Relaxed structures: LaInOSe2

In LaInOSe2, every La atom was replaced by Y, Ce or Lu. Each began in the structure of LaInOSe2, and the atoms and the lattice relaxed within its symmetry.

LaInOSe2 (Aem2), relaxed in PBEsol (VASP):
{"group": "Aem2", "cell": {"a": 13.327, "b": 5.774, "c": 5.827}, "sites": [["In", "4c", 0.3901, 0.25, 0.0541], ["La", "4c", 0.0905, 0.25, 0.5004], ["O", "4a", 0, 0, 0.2519], ["Se", "4c", 0.2033, 0.25, 0.9995], ["Se", "4c", 0.412, 0.25, 0.5207]]}

LaInOSe2 (Aem2), relaxed in PBEsol+D3(BJ) (SIESTA):
{"group": "Aem2", "cell": {"a": 13.233, "b": 5.751, "c": 5.763}, "sites": [["In", "4c", 0.3904, 0.25, 0.037], ["La", "4c", 0.0924, 0.25, 0.5056], ["O", "4a", 0, 0, 0.2564], ["Se", "4c", 0.2007, 0.25, 0.0053], ["Se", "4c", 0.4086, 0.25, 0.5221]]}

YInOSe2 (P4/nmm), relaxed in PBEsol (VASP):
{"group": "P4/nmm", "origin": 2, "cell": {"a": 3.934, "c": 13.401}, "sites": [["In", "2c", 0.25, 0.25, 0.3826], ["O", "2a", 0.25, 0.75, 0], ["Se", "2c", 0.25, 0.25, 0.1943], ["Se", "2c", 0.25, 0.25, 0.5859], ["Y", "2c", 0.25, 0.25, 0.9188]]}

LuInOSe2 (P4/nmm), relaxed in PBEsol (VASP):
{"group": "P4/nmm", "origin": 2, "cell": {"a": 3.88, "c": 13.473}, "sites": [["In", "2c", 0.25, 0.25, 0.3787], ["Lu", "2c", 0.25, 0.25, 0.9206], ["O", "2a", 0.25, 0.75, 0], ["Se", "2c", 0.25, 0.25, 0.1911], ["Se", "2c", 0.25, 0.25, 0.5847]]}

LuInOSe2 (P4/nmm), relaxed in r2SCAN (VASP):
{"group": "P4/nmm", "origin": 2, "cell": {"a": 3.912, "c": 13.544}, "sites": [["In", "2c", 0.25, 0.25, 0.3798], ["Lu", "2c", 0.25, 0.25, 0.9211], ["O", "2a", 0.25, 0.75, 0], ["Se", "2c", 0.25, 0.25, 0.1933], ["Se", "2c", 0.25, 0.25, 0.585]]}

LuInOSe2 (P4/nmm), relaxed in PBEsol+D3(BJ) (SIESTA):
{"group": "P4/nmm", "origin": 2, "cell": {"a": 3.858, "c": 13.382}, "sites": [["In", "2c", 0.25, 0.25, 0.3772], ["Lu", "2c", 0.25, 0.25, 0.9194], ["O", "2a", 0.25, 0.75, 0], ["Se", "2c", 0.25, 0.25, 0.1884], ["Se", "2c", 0.25, 0.25, 0.5861]]}

LuInOSe2 (Aem2), held on the lattice of LaInOSe2, relaxed in PBEsol (VASP):
{"group": "Aem2", "cell": {"a": 13.325, "b": 5.774, "c": 5.828}, "sites": [["In", "4c", 0.3852, 0.25, 0.0761], ["Lu", "4c", 0.0732, 0.25, 0.4627], ["O", "4a", 0, 0, 0.2215], ["Se", "4c", 0.1951, 0.25, 0.0236], ["Se", "4c", 0.4136, 0.25, 0.5426]]}

LuInOSe2 (Aem2), held on the lattice of LaInOSe2, relaxed in r2SCAN (VASP):
{"group": "Aem2", "cell": {"a": 13.416, "b": 5.829, "c": 5.923}, "sites": [["In", "4c", 0.3861, 0.25, 0.1024], ["Lu", "4c", 0.0717, 0.25, 0.4383], ["O", "4a", 0, 0, 0.2021], ["Se", "4c", 0.1993, 0.25, 0.0294], ["Se", "4c", 0.4146, 0.25, 0.5543]]}
